Relaxed structures: I-43d Th3Sb4(110) on Fd-3m Si(110)

2 cells of Th3Sb4(110) on 6 of Si(110), with [001] along [1-1-1]; the film is strained by −0.3% and −0.3% in the plane and +0.4% along its normal. The learned potential PET-MAD placed the film on the substrate, for up to three pairs of terminations. DFT then relaxed up to 6 Å on each side of the interface, with the rest of the substrate held and the rest of the film rigid, and the same atoms of each slab alone.

The interface (12 H, 56 Sb, 144 Si and 42 Th atoms), relaxed in r2SCAN+rVV10:
254
Lattice="7.6806 5.431 0 -7.6806 10.862 0 0 0 60.48" pbc="T T F"
H 0.008 2.223 6.784
H -1.909 4.58 6.784
H 1.932 4.58 6.784
H 5.772 4.58 6.784
H -3.832 7.654 6.784
H 0.008 7.654 6.784
H 3.848 7.654 6.784
H -5.749 10.012 6.784
H -1.909 10.011 6.784
H 1.932 10.011 6.784
H -3.832 13.085 6.784
H 0.008 13.085 6.784
Si 0.008 1.355 8.001
Si -1.913 5.451 8
Si 1.927 5.451 8
Si 5.768 5.451 8
Si -3.832 6.786 8.001
Si 0.008 6.786 8.001
Si 3.849 6.786 8.001
Si -5.753 10.882 8
Si -1.913 10.882 8
Si 1.928 10.882 8
Si -3.832 12.217 8.001
Si 0.008 12.217 8.001
Si 0.006 2.723 9.9
Si 3.846 2.723 9.9
Si -1.913 4.077 9.899
Si 1.927 4.077 9.899
Si 5.767 4.077 9.899
Si -3.834 8.154 9.9
Si 0.006 8.154 9.9
Si 3.846 8.154 9.9
Si -5.754 9.508 9.899
Si -1.914 9.508 9.899
Si 1.927 9.508 9.899
Si 0.006 13.585 9.9
Si 0.004 1.359 11.813
Si -1.918 5.435 11.814
Si 1.922 5.435 11.814
Si 5.763 5.435 11.814
Si -3.836 6.79 11.813
Si 0.004 6.79 11.813
Si 3.844 6.79 11.813
Si -5.758 10.866 11.814
Si -1.918 10.866 11.814
Si 1.922 10.866 11.814
Si -3.836 12.221 11.813
Si 0.004 12.221 11.813
Si 0 2.716 13.727
Si 3.84 2.716 13.727
Si -1.92 4.073 13.727
Si 1.92 4.073 13.727
Si 5.76 4.073 13.727
Si -3.84 8.147 13.727
Si 0 8.146 13.727
Si 3.84 8.146 13.727
Si -5.76 9.504 13.727
Si -1.92 9.504 13.727
Si 1.92 9.504 13.727
Si 0 13.578 13.727
Si 0 1.358 15.648
Si -1.92 5.431 15.648
Si 1.92 5.431 15.648
Si 5.76 5.431 15.648
Si -3.84 6.789 15.648
Si 0 6.789 15.648
Si 3.84 6.789 15.648
Si -5.76 10.862 15.648
Si -1.92 10.862 15.648
Si 1.92 10.862 15.648
Si -3.84 12.22 15.648
Si 0 12.22 15.648
Si 0 2.716 17.568
Si 3.84 2.715 17.568
Si -1.92 4.073 17.568
Si 1.92 4.073 17.568
Si 5.76 4.073 17.568
Si -3.84 8.147 17.568
Si 0 8.146 17.568
Si 3.84 8.146 17.568
Si -5.76 9.504 17.568
Si -1.92 9.504 17.568
Si 1.92 9.504 17.568
Si 0 13.578 17.568
Si 0 1.358 19.488
Si -1.92 5.431 19.488
Si 1.92 5.431 19.488
Si 5.76 5.431 19.488
Si -3.84 6.789 19.488
Si 0 6.789 19.488
Si 3.84 6.789 19.488
Si -5.76 10.862 19.488
Si -1.92 10.862 19.488
Si 1.92 10.862 19.488
Si -3.84 12.22 19.488
Si 0 12.22 19.488
Si 0 2.716 21.408
Si 3.84 2.715 21.408
Si -1.92 4.073 21.408
Si 1.92 4.073 21.408
Si 5.76 4.073 21.408
Si -3.84 8.147 21.408
Si 0 8.146 21.408
Si 3.84 8.146 21.408
Si -5.76 9.504 21.408
Si -1.92 9.504 21.408
Si 1.92 9.504 21.408
Si 0 13.578 21.408
Si 0 1.358 23.328
Si -1.92 5.431 23.328
Si 1.92 5.431 23.328
Si 5.76 5.431 23.328
Si -3.84 6.789 23.328
Si 0 6.789 23.328
Si 3.84 6.789 23.328
Si -5.76 10.862 23.328
Si -1.92 10.862 23.328
Si 1.92 10.862 23.328
Si -3.84 12.22 23.328
Si 0 12.22 23.328
Si 3.855 2.771 25.175
Si 3.817 8.203 25.207
Si -1.91 9.463 25.207
Si -1.861 14.92 25.199
Si 0.012 2.733 25.277
Si -1.913 4.094 25.278
Si 1.918 4.096 25.264
Si -3.846 8.104 25.302
Si 0.008 8.111 25.266
Si -5.758 9.489 25.253
Si 1.884 9.524 25.277
Si 0.038 13.524 25.317
Si 5.806 5.641 26.915
Si -3.832 12.169 26.981
Si 3.805 6.824 27.076
Si -5.77 10.901 27.124
Si -1.89 10.857 27.076
Si 1.959 5.386 27.241
Si 0.019 6.738 27.198
Si 0.063 1.501 27.3
Si -1.913 5.378 27.279
Si -3.866 6.723 27.261
Si 1.935 10.742 27.315
Si 0.034 12.177 27.324
Si 3.757 2.902 28.606
Si 5.715 4.137 28.654
Si -1.978 9.369 28.849
Si 0.065 13.884 29.028
Si 3.932 8.012 29.098
Si 0.022 8.145 29.089
Si -5.649 9.731 29.121
Si -1.836 4.007 29.224
Si -3.905 8.088 29.191
Si 0.102 2.657 29.439
Si 1.942 4.271 29.362
Si 1.986 9.439 29.368
Sb 5.247 5.951 30.403
Sb -2.444 10.974 30.732
Th -3.65 5.617 31.057
Sb -0.563 6.711 31.179
Th 4.042 2.913 31.463
Sb -0.498 14.426 31.585
Th 2.545 6.561 31.819
Th -5.002 9.418 32.002
Sb 1.329 11.865 32.602
Sb 1.273 3.752 32.739
Th -0.682 1.365 32.837
Th -0.763 9.531 32.976
Sb 4.584 8.848 33.348
Sb -3.099 7.471 33.728
Sb -3.146 11.586 33.828
Sb 4.553 4.844 33.859
Th -0.711 5.355 34.54
Th -0.665 13.472 34.627
Sb 1.379 7.801 34.674
Sb -6.37 10.566 34.743
Th 2.681 10.769 35.325
Th 2.623 2.656 35.436
Sb -0.637 2.426 35.995
Sb -0.567 10.544 36.023
Th 4.069 6.754 36.226
Th -3.612 9.469 36.226
Sb 5.266 3.747 37.051
Sb 1.426 5.104 37.069
Sb -2.414 6.462 37.051
Sb 1.426 13.25 37.069
Th 0.23 8.115 37.891
Th -7.451 10.83 37.891
Sb 3.237 9.218 38.135
Sb -4.443 11.934 38.135
Th -1.215 4.041 38.731
Th -1.215 12.188 38.731
Sb 5.166 6.497 39.334
Sb -2.515 9.213 39.334
Th 3.111 4.046 39.578
Th -4.57 6.762 39.578
Sb 0.68 2.127 40.413
Sb 0.679 6.2 40.401
Sb 0.68 10.274 40.413
Sb 0.679 14.346 40.401
Th 3.111 8.115 41.241
Th -4.57 10.831 41.241
Sb -2.514 5.14 41.481
Sb -2.514 13.286 41.481
Th 6.469 5.399 42.083
Th -1.212 8.115 42.083
Sb 3.237 5.144 42.681
Sb -4.444 7.859 42.681
Th 0.229 4.038 42.924
Th 0.229 12.185 42.924
Sb 1.426 1.031 43.749
Sb 1.426 9.178 43.749
Sb 5.267 7.819 43.767
Sb -2.414 10.535 43.767
Th -3.611 5.399 44.589
Th -3.611 13.546 44.589
Sb -0.603 6.503 44.833
Sb -0.603 14.649 44.833
Th 2.626 6.757 45.43
Th -5.055 9.472 45.43
Sb 1.325 3.782 46.033
Sb 1.326 11.928 46.033
Th -0.73 1.331 46.277
Th -0.73 9.477 46.277
Sb 4.52 4.843 47.111
Sb -3.16 7.558 47.111
Sb 4.519 8.915 47.1
Sb -3.162 11.631 47.1
Th -0.729 5.4 47.939
Th -0.729 13.546 47.939
Sb 1.326 7.855 48.18
Sb -6.354 10.57 48.18
Th 2.635 2.671 48.816
Th 2.635 10.818 48.816
Sb -0.587 2.357 49.354
Sb -0.587 10.503 49.354
Th 4.085 6.89 49.676
Th -3.595 9.605 49.676
Sb 5.277 3.863 50.344
Sb 1.418 5.177 50.319
Sb -2.403 6.579 50.344
Sb 1.418 13.323 50.319
Th 0.207 7.973 51.42
Th -7.473 10.689 51.42
Sb 3.034 9.428 51.738
Sb -4.646 12.143 51.738
Th -1.347 4.015 51.914
Th -1.347 12.162 51.914
Th 3.15 4.367 52.687
Th -4.531 7.082 52.687
Sb 5.319 6.62 52.843
Sb -2.362 9.335 52.843
Sb 0.499 5.703 53.74
Sb 0.499 13.85 53.74

The strained slab of I-43d Th3Sb4(110) alone (56 Sb and 42 Th atoms), relaxed in r2SCAN+rVV10:
98
Lattice="7.6806 5.431 0 -7.6806 10.862 0 0 0 38.4" pbc="T T F"
Sb 4.851 7.843 7.533
Sb -2.83 10.558 7.533
Th -3.255 5.335 8.549
Sb -0.397 6.638 8.504
Th -3.254 13.482 8.549
Sb -0.397 14.785 8.504
Th 2.628 6.687 9.342
Th -5.053 9.403 9.342
Sb 1.505 3.574 9.533
Sb 1.505 11.721 9.533
Th -0.815 1.401 9.926
Th -0.815 9.547 9.927
Sb 4.642 4.78 10.898
Sb -3.039 7.495 10.898
Sb 4.622 8.878 10.94
Sb -3.059 11.594 10.94
Th -0.555 5.404 11.66
Th -0.555 13.551 11.66
Sb 1.35 7.939 11.918
Sb -6.331 10.654 11.918
Th 2.706 2.705 12.486
Th 2.706 10.852 12.486
Sb -0.521 2.467 13.082
Sb -0.521 10.613 13.082
Th 4.148 6.802 13.341
Th -3.533 9.517 13.341
Sb 5.345 3.795 14.166
Sb 1.505 5.152 14.184
Sb -2.336 6.51 14.166
Sb 1.505 13.298 14.184
Th 0.309 8.163 15.006
Th -7.372 10.878 15.006
Sb 3.316 9.266 15.25
Sb -4.364 11.982 15.25
Th -1.136 4.089 15.847
Th -1.136 12.236 15.847
Sb 5.245 6.545 16.45
Sb -2.436 9.261 16.45
Th 3.19 4.094 16.693
Th -4.491 6.81 16.693
Sb 0.759 2.175 17.528
Sb 0.757 6.248 17.516
Sb 0.759 10.322 17.528
Sb 0.758 14.394 17.516
Th 3.19 8.163 18.356
Th -4.491 10.879 18.356
Sb -2.435 5.187 18.596
Sb -2.435 13.334 18.596
Th 6.548 5.447 19.198
Th -1.133 8.163 19.198
Sb 3.316 5.192 19.796
Sb -4.365 7.907 19.796
Th 0.307 4.086 20.039
Th 0.307 12.233 20.039
Sb 1.505 1.079 20.864
Sb 5.345 7.867 20.882
Sb 1.505 9.226 20.864
Sb -2.335 10.583 20.882
Th -3.532 5.447 21.704
Th -3.532 13.594 21.704
Sb -0.524 6.551 21.948
Sb -0.524 14.697 21.948
Th 2.704 6.804 22.545
Th -4.976 9.52 22.545
Sb 1.404 3.83 23.148
Sb 1.404 11.976 23.148
Th -0.651 1.379 23.392
Th -0.651 9.525 23.392
Sb 4.599 4.891 24.226
Sb -3.082 7.606 24.226
Sb 4.598 8.963 24.215
Sb -3.083 11.679 24.215
Th -0.651 5.448 25.054
Th -0.651 13.594 25.054
Sb 1.405 7.903 25.295
Sb -6.276 10.618 25.295
Th 2.713 2.719 25.931
Th 2.714 10.866 25.931
Sb -0.508 2.405 26.469
Sb -0.508 10.551 26.469
Th 4.164 6.938 26.791
Th -3.516 9.653 26.791
Sb 1.497 5.225 27.434
Sb 1.497 13.371 27.434
Sb 5.356 3.911 27.459
Sb -2.325 6.627 27.459
Th 0.286 8.021 28.535
Th -7.394 10.736 28.535
Sb 3.113 9.475 28.853
Sb -4.568 12.191 28.853
Th -1.268 4.063 29.029
Th -1.268 12.21 29.029
Th 3.229 4.415 29.802
Th -4.452 7.13 29.802
Sb 5.397 6.668 29.958
Sb -2.283 9.383 29.958
Sb 0.578 5.751 30.855
Sb 0.578 13.897 30.855
